Relaxed structures: R-3c Zr3O(11-23) on Pnma NiSi(111)

2 cells of Zr3O(11-23) on 3 of NiSi(111), with [3-2-1-1] along [1-21]; the film is strained by +0.1% and −1.4% in the plane and +0.6% along its normal. The learned potential PET-MAD placed the film on the substrate, for up to three pairs of terminations. DFT then relaxed up to 6 Å on each side of the interface, with the rest of the substrate held and the rest of the film rigid, and the same atoms of each slab alone.

The strained slab of R-3c Zr3O(11-23) alone (20 O and 60 Zr atoms), relaxed in r2SCAN+rVV10:
80
Lattice="-7.9145 6.2264 0 -10.3782 -6.2264 0 0 0 25.6" pbc="T T F"
Zr -7.512 -1.956 7.227
O -15.608 -0.793 7.243
Zr -2.323 1.157 7.226
O -10.419 2.32 7.243
Zr -13.654 -1.968 7.34
Zr -8.465 1.145 7.34
Zr -14.567 1.165 7.314
Zr -9.378 4.279 7.314
Zr -10.627 -2.785 7.634
Zr -5.438 0.329 7.634
Zr -17.571 0.281 7.663
Zr -11.562 0.393 7.692
Zr -12.382 3.394 7.663
Zr -6.373 3.506 7.692
O -6.426 -3.32 8.633
O -1.236 -0.207 8.632
Zr -8.404 -3.825 9.64
Zr -15.346 -0.78 9.648
Zr -3.215 -0.712 9.64
Zr -10.156 2.334 9.648
Zr -9.26 -0.735 9.705
Zr -4.071 2.378 9.705
O -10.367 -2.693 9.872
O -5.177 0.42 9.872
Zr -11.418 -4.677 10.021
Zr -6.229 -1.564 10.021
Zr -12.315 -1.591 10.131
Zr -7.126 1.522 10.131
Zr -13.261 1.611 10.123
Zr -8.072 4.724 10.123
O -14.272 -2.105 11.144
O -9.083 1.008 11.144
Zr -10.104 -2.666 12.141
Zr -4.915 0.447 12.141
Zr -11.041 0.514 12.148
Zr -5.852 3.627 12.148
Zr -17.142 0.482 12.206
Zr -11.952 3.595 12.206
O -13.004 1.624 12.37
O -7.815 4.737 12.37
Zr -14.056 -0.351 12.534
Zr -8.866 2.762 12.534
Zr -7.054 -3.498 12.595
Zr -13.18 -3.427 12.598
Zr -1.865 -0.385 12.595
Zr -7.991 -0.314 12.598
O -9.008 -3.997 13.618
O -3.819 -0.883 13.618
Zr -10.962 -4.505 14.63
Zr -5.773 -1.392 14.63
Zr -12.781 1.651 14.629
Zr -7.592 4.764 14.629
Zr -11.896 -1.429 14.682
Zr -6.707 1.684 14.682
O -12.922 -3.409 14.858
O -7.733 -0.295 14.858
Zr -14.899 -2.309 15.073
Zr -8.768 -2.276 15.057
Zr -9.71 0.804 15.073
Zr -3.579 0.838 15.057
Zr -15.81 0.885 15.076
Zr -10.621 3.998 15.076
O -11.695 0.297 16.058
O -6.506 3.41 16.058
Zr -12.693 -3.422 17.142
Zr -7.504 -0.309 17.142
Zr -13.646 -0.201 17.07
Zr -8.457 2.913 17.07
Zr -6.696 -3.375 17.255
Zr -1.507 -0.262 17.255
Zr -16.622 -1.093 17.369
Zr -10.543 -1.091 17.389
Zr -11.433 2.02 17.369
Zr -5.354 2.022 17.389
Zr -9.708 -4.344 17.535
Zr -4.519 -1.231 17.535
O -15.623 0.857 17.494
O -10.434 3.97 17.494
O -11.581 -4.726 18.34
O -6.391 -1.613 18.34

The interface (60 Ni, 20 O, 60 Si and 60 Zr atoms), relaxed in r2SCAN+rVV10:
200
Lattice="-7.9145 6.2264 0 -10.3782 -6.2264 0 0 0 38.4" pbc="T T F"
Ni -15.553 0.942 7.23
Ni -9.456 0.942 7.23
Ni -3.358 0.942 7.23
Si -11.569 -4.82 7.52
Si -13.386 1.406 7.52
Si -7.289 1.406 7.52
Si -15.587 -1.181 7.706
Si -9.49 -1.181 7.706
Si -3.392 -1.181 7.706
Si -13.257 -1.802 7.849
Si -7.159 -1.802 7.849
Ni -17.778 -0.158 7.839
Ni -11.68 -0.158 7.839
Ni -5.582 -0.158 7.839
Si -8.976 4.424 7.849
Ni -11.074 -2.674 8.101
Ni -4.977 -2.674 8.101
Ni -6.794 3.553 8.101
Si -9.272 -4.088 8.176
Si -11.089 2.139 8.176
Si -4.991 2.139 8.176
Ni -13.162 -3.776 9.038
Ni -7.065 -3.776 9.038
Ni -8.882 2.45 9.038
Ni -14.054 -0.04 9.247
Ni -7.956 -0.04 9.247
Ni -1.859 -0.04 9.247
Si -10.022 -5.918 9.998
Si -11.839 0.308 9.998
Si -5.741 0.308 9.998
Ni -16.217 -1.226 10.145
Ni -10.119 -1.226 10.145
Ni -4.021 -1.226 10.145
Si -11.517 -2.979 10.357
Si -5.419 -2.979 10.357
Si -13.974 -2.02 10.361
Si -7.876 -2.02 10.361
Si -7.236 3.247 10.357
Si -9.693 4.207 10.361
Ni -9.286 -3.768 10.529
Ni -11.102 2.459 10.529
Ni -5.005 2.459 10.529
Si -15.49 0.918 10.719
Si -9.393 0.918 10.719
Si -3.295 0.918 10.719
Ni -11.442 -4.982 11.472
Ni -13.259 1.245 11.472
Ni -7.161 1.245 11.472
Ni -12.283 -1.236 11.736
Ni -6.186 -1.236 11.736
Ni -8.003 4.991 11.736
Si -16.141 -0.939 12.443
Si -10.043 -0.939 12.443
Si -3.946 -0.939 12.443
Ni -14.432 -2.466 12.654
Ni -8.334 -2.466 12.654
Ni -10.151 3.76 12.654
Si -9.743 -4.23 12.797
Si -11.56 1.997 12.797
Si -5.462 1.997 12.797
Si -12.184 -3.226 12.857
Si -6.086 -3.226 12.857
Si -7.903 3 12.857
Ni -15.409 1.237 13
Ni -9.312 1.237 13
Ni -3.214 1.237 13
Si -13.7 -0.291 13.211
Si -7.603 -0.291 13.211
Si -1.505 -0.291 13.211
Ni -17.552 0.01 13.944
Ni -11.452 0.011 13.948
Ni -5.355 0.016 13.944
Ni -10.472 -2.477 14.199
Ni -4.367 -2.48 14.185
Ni -6.183 3.752 14.2
Si -10.044 4.044 14.941
Si -14.328 -2.167 14.957
Si -8.239 -2.166 14.96
Ni -12.63 -3.709 15.119
Ni -6.541 -3.72 15.085
Ni -8.348 2.514 15.097
Si -15.862 0.749 15.31
Si -9.759 0.754 15.314
Si -3.664 0.76 15.315
Si -10.371 -4.463 15.375
Si -12.183 1.765 15.379
Si -6.085 1.771 15.388
Ni -13.613 0.016 15.499
Ni -7.51 0.023 15.505
Ni -1.417 0.011 15.481
Si -11.873 -1.525 15.697
Si -5.792 -1.534 15.663
Si -7.59 4.701 15.696
Ni -3.533 -1.247 16.421
Ni -15.708 -1.208 16.479
Ni -9.602 -1.198 16.487
Ni -8.653 -3.765 16.711
Ni -10.455 2.477 16.724
Ni -4.354 2.5 16.727
Si -6.392 -3.427 17.324
Si -8.226 2.818 17.347
Si -12.527 -3.417 17.404
Ni -10.784 -4.896 17.724
Si -1.915 -0.31 17.75
Ni -12.586 1.347 17.724
Ni -6.473 1.368 17.746
Si -14.113 -0.256 17.836
Ni -11.767 -1.263 17.937
Ni -5.659 -1.285 17.899
Si -8.048 -0.148 17.862
Si -4.341 0.498 17.932
Si -16.549 0.499 18.014
Ni -7.474 4.934 17.954
Si -10.458 0.53 18.052
Si -10.082 -2.755 18.164
Si -11.845 3.473 18.201
Si -5.701 3.499 18.254
Ni -7.867 -2.272 18.518
Ni -9.632 3.912 18.743
Ni -13.89 -2.267 18.784
Zr -7.585 2.858 20.035
Zr -11.84 -3.31 20.131
Zr -5.798 -3.317 20.07
Zr -3.593 -0.909 20.245
Zr -6.631 -0.233 20.19
Zr -12.708 -0.131 20.165
Zr -0.588 -0.15 20.156
Zr -8.824 -4.092 20.282
Zr -9.656 -0.962 20.292
Zr -15.779 -0.929 20.402
Zr -4.497 2.066 20.374
Zr -10.666 2.16 20.43
O -7.678 -2.162 20.494
O -2.479 1.035 20.474
O -11.577 -1.537 21.463
O -6.406 1.572 21.465
Zr -13.595 -2.015 22.531
Zr -8.396 1.107 22.542
Zr -7.486 -2.107 22.609
Zr -14.455 1.037 22.627
Zr -2.302 1.007 22.597
Zr -9.307 4.176 22.604
O -15.579 -0.887 22.686
O -10.382 2.212 22.701
Zr -6.22 3.357 22.848
Zr -11.376 0.224 22.904
Zr -12.356 3.339 22.943
Zr -10.556 -2.836 22.997
Zr -17.52 0.23 22.965
Zr -5.369 0.281 23.009
O -6.368 -3.434 24.031
O -1.179 -0.315 24.023
Zr -8.336 -3.924 25.029
Zr -15.313 -0.877 25.022
Zr -3.147 -0.811 25.029
Zr -10.124 2.236 25.022
Zr -9.247 -0.842 25.087
Zr -4.058 2.271 25.087
O -10.299 -2.813 25.251
O -5.11 0.3 25.251
Zr -11.351 -4.789 25.415
Zr -6.162 -1.676 25.415
Zr -12.264 -1.709 25.476
Zr -7.074 1.404 25.476
Zr -13.201 1.475 25.479
Zr -8.011 4.589 25.479
O -14.218 -2.208 26.499
O -9.029 0.905 26.499
Zr -10.076 -2.787 27.511
Zr -4.887 0.327 27.511
Zr -10.982 0.397 27.511
Zr -5.793 3.51 27.511
Zr -17.106 0.36 27.563
Zr -11.917 3.473 27.563
O -12.942 1.494 27.739
O -7.753 4.607 27.739
Zr -13.977 -0.487 27.939
Zr -8.788 2.627 27.939
Zr -13.105 -3.552 27.957
Zr -7.005 -3.633 27.955
Zr -1.816 -0.52 27.955
Zr -7.916 -0.439 27.957
O -8.99 -4.14 28.939
O -3.801 -1.027 28.939
Zr -10.941 -4.638 29.951
Zr -5.752 -1.525 29.951
Zr -12.714 1.48 30.023
Zr -7.525 4.594 30.023
Zr -11.905 -1.586 30.136
Zr -6.716 1.527 30.136
Zr -8.728 -2.418 30.25
Zr -15.752 0.698 30.27
Zr -3.539 0.696 30.25
Zr -10.563 3.811 30.27
O -12.918 -3.58 30.375
Zr -14.918 -2.555 30.416
O -7.729 -0.467 30.375
Zr -9.729 0.558 30.416
O -11.601 0.176 31.222
O -6.412 3.289 31.222

The interface (60 Ni, 20 O, 60 Si and 60 Zr atoms), relaxed in r2SCAN+rVV10:
200
Lattice="-7.9145 6.2264 0 -10.3782 -6.2264 0 0 0 38.4" pbc="T T F"
Ni -8.777 -2.72 7.053
Ni -10.594 3.507 7.053
Ni -4.497 3.507 7.053
Ni -15.624 1.095 7.449
Ni -9.526 1.095 7.449
Ni -3.429 1.095 7.449
Si -11.653 -4.752 7.812
Si -13.47 1.474 7.812
Si -7.372 1.474 7.812
Si -15.714 -0.974 8.112
Si -9.616 -0.974 8.112
Si -3.518 -0.974 8.112
Si -13.236 -1.815 8.167
Si -7.139 -1.815 8.167
Ni -17.871 -0.115 8.18
Ni -11.773 -0.115 8.18
Ni -5.676 -0.114 8.18
Si -8.956 4.412 8.167
Ni -11.08 -2.628 8.468
Ni -4.982 -2.628 8.468
Ni -6.799 3.598 8.468
Si -9.352 -4.158 8.604
Si -11.169 2.068 8.604
Si -5.072 2.068 8.604
Ni -13.164 -3.778 9.405
Ni -7.066 -3.778 9.405
Ni -8.883 2.448 9.405
Ni -14.083 -0.042 9.533
Ni -7.985 -0.042 9.533
Ni -1.888 -0.042 9.533
Si -10.041 -5.943 10.37
Si -11.858 0.284 10.37
Si -5.761 0.284 10.37
Ni -16.215 -1.222 10.509
Ni -10.118 -1.222 10.509
Ni -4.02 -1.222 10.509
Si -11.516 -2.979 10.705
Si -5.418 -2.979 10.705
Si -13.972 -2.006 10.698
Si -7.874 -2.006 10.698
Si -7.235 3.248 10.705
Si -9.691 4.221 10.698
Ni -9.283 -3.766 10.878
Ni -11.1 2.46 10.878
Ni -5.003 2.46 10.878
Si -15.484 0.916 11.068
Si -9.387 0.916 11.068
Si -3.289 0.916 11.068
Ni -11.447 -4.98 11.824
Ni -13.264 1.246 11.824
Ni -7.167 1.247 11.824
Ni -12.286 -1.239 12.092
Ni -6.188 -1.239 12.092
Ni -8.005 4.987 12.092
Si -16.141 -0.939 12.798
Si -10.043 -0.939 12.798
Si -3.946 -0.939 12.798
Ni -14.432 -2.466 13.009
Ni -8.334 -2.466 13.009
Ni -10.151 3.76 13.009
Si -9.743 -4.23 13.152
Si -12.184 -3.226 13.211
Si -6.086 -3.226 13.211
Si -11.56 1.997 13.152
Si -5.462 1.997 13.152
Si -7.903 3 13.211
Ni -15.409 1.237 13.354
Ni -9.312 1.237 13.354
Ni -3.214 1.237 13.354
Si -13.711 -0.297 13.568
Si -7.611 -0.296 13.578
Si -1.518 -0.301 13.561
Ni -17.564 0.003 14.275
Ni -11.47 0.004 14.289
Ni -5.368 0.004 14.287
Ni -6.197 3.757 14.537
Ni -10.484 -2.46 14.563
Ni -4.382 -2.468 14.557
Si -14.292 -2.193 15.273
Si -8.209 -2.173 15.292
Si -10.028 4.045 15.29
Ni -6.498 -3.707 15.549
Ni -8.319 2.504 15.548
Ni -12.584 -3.71 15.575
Si -9.749 0.75 15.629
Si -15.845 0.77 15.612
Si -3.656 0.764 15.634
Si -10.351 -4.465 15.672
Si -12.182 1.755 15.694
Si -6.078 1.764 15.689
Ni -13.607 0.006 15.845
Ni -1.413 0.021 15.828
Ni -7.499 0.01 15.866
Si -7.624 4.67 16.032
Si -5.791 -1.551 16.075
Si -11.893 -1.547 16.089
Ni -15.693 -1.208 16.735
Ni -9.567 -1.195 16.837
Ni -3.484 -1.196 16.812
Ni -8.638 -3.706 17.017
Ni -10.457 2.518 17.026
Ni -4.349 2.522 17.017
Si -8.332 2.843 17.942
Ni -10.759 -4.865 17.953
Si -12.646 -3.376 18.029
Si -6.532 -3.357 17.953
Ni -12.596 1.317 17.981
Ni -6.473 1.35 17.983
Si -13.943 -0.564 18.127
Si -1.727 -0.421 18.091
Si -16.502 0.521 18.103
Si -10.403 0.545 18.131
Si -7.796 -0.495 18.176
Si -4.293 0.549 18.163
Ni -7.497 5.018 18.227
Ni -11.778 -1.202 18.306
Ni -5.646 -1.196 18.28
Si -10.139 -2.745 18.405
Si -11.96 3.464 18.394
Si -5.848 3.521 18.357
Zr -4.236 2.389 20.141
Zr -8.478 -3.965 20.15
Zr -10.33 2.264 20.203
Zr -3.364 -0.862 20.271
Zr -15.634 -0.781 20.326
Zr -9.516 -0.833 20.262
Zr -0.419 -0.038 20.529
Zr -11.661 -3.18 20.643
Zr -5.599 -3.192 20.554
Zr -6.53 -0.057 20.6
Zr -12.631 -0.002 20.609
Zr -7.408 3.147 20.591
O -14.557 1.104 20.694
O -9.42 4.199 20.659
O -10.669 0.526 21.615
O -5.457 3.622 21.678
Zr -13.871 -2.112 22.709
Zr -8.68 1.002 22.711
Zr -7.799 -2.045 22.775
Zr -14.813 1.094 22.78
Zr -2.6 1.06 22.786
Zr -9.629 4.196 22.756
O -11.895 -3.219 22.901
O -6.709 -0.107 22.896
Zr -5.681 1.871 23.038
Zr -9.935 -4.33 23.111
Zr -10.877 -1.228 23.068
Zr -4.759 -1.207 23.144
Zr -11.714 1.857 23.144
Zr -6.538 4.945 23.173
O -7.996 -3.792 24.193
O -2.804 -0.687 24.194
Zr -6.027 -3.302 25.198
Zr -12.154 -3.236 25.191
Zr -0.838 -0.189 25.198
Zr -6.965 -0.122 25.191
Zr -13.03 -0.157 25.256
Zr -7.841 2.956 25.256
O -11.979 1.814 25.42
O -6.79 4.927 25.42
Zr -9.077 -2.475 25.648
Zr -15.204 -2.404 25.645
Zr -3.888 0.638 25.648
Zr -16.116 0.676 25.584
Zr -10.014 0.71 25.645
Zr -10.927 3.789 25.584
O -13.249 -1.905 26.668
O -8.06 1.208 26.668
Zr -10.361 -4.473 27.732
Zr -11.296 -1.396 27.68
Zr -5.172 -1.36 27.732
Zr -6.107 1.717 27.68
Zr -12.202 1.787 27.68
Zr -7.013 4.9 27.68
O -9.336 -2.493 27.909
O -4.147 0.62 27.909
Zr -13.49 -3.626 28.108
Zr -7.358 -3.593 28.124
Zr -14.362 -0.561 28.126
Zr -8.3 -0.513 28.108
Zr -2.169 -0.48 28.124
Zr -9.173 2.553 28.126
O -5.373 -3.086 29.108
O -0.184 0.027 29.108
Zr -16.526 0.525 30.12
Zr -11.337 3.638 30.12
Zr -9.564 -2.48 30.192
Zr -4.375 0.633 30.192
Zr -10.373 0.586 30.305
Zr -5.184 3.699 30.305
Zr -11.715 -4.811 30.439
Zr -6.526 -1.698 30.439
Zr -13.55 1.418 30.419
Zr -8.361 4.531 30.419
O -14.549 -0.533 30.544
O -9.36 2.58 30.544
Zr -12.549 -1.558 30.585
Zr -7.36 1.556 30.585
O -10.677 -1.176 31.391
O -5.488 1.937 31.391
